Relaxed crystal structures

SbSe2 (P-3m1), relaxed in r2SCAN+rVV10:
{"group": "P-3m1", "cell": {"a": 3.845, "c": 6.219}, "sites": [["Sb", "1a", 0, 0, 0], ["Se", "2d", "1/3", "2/3", 0.2679]]}
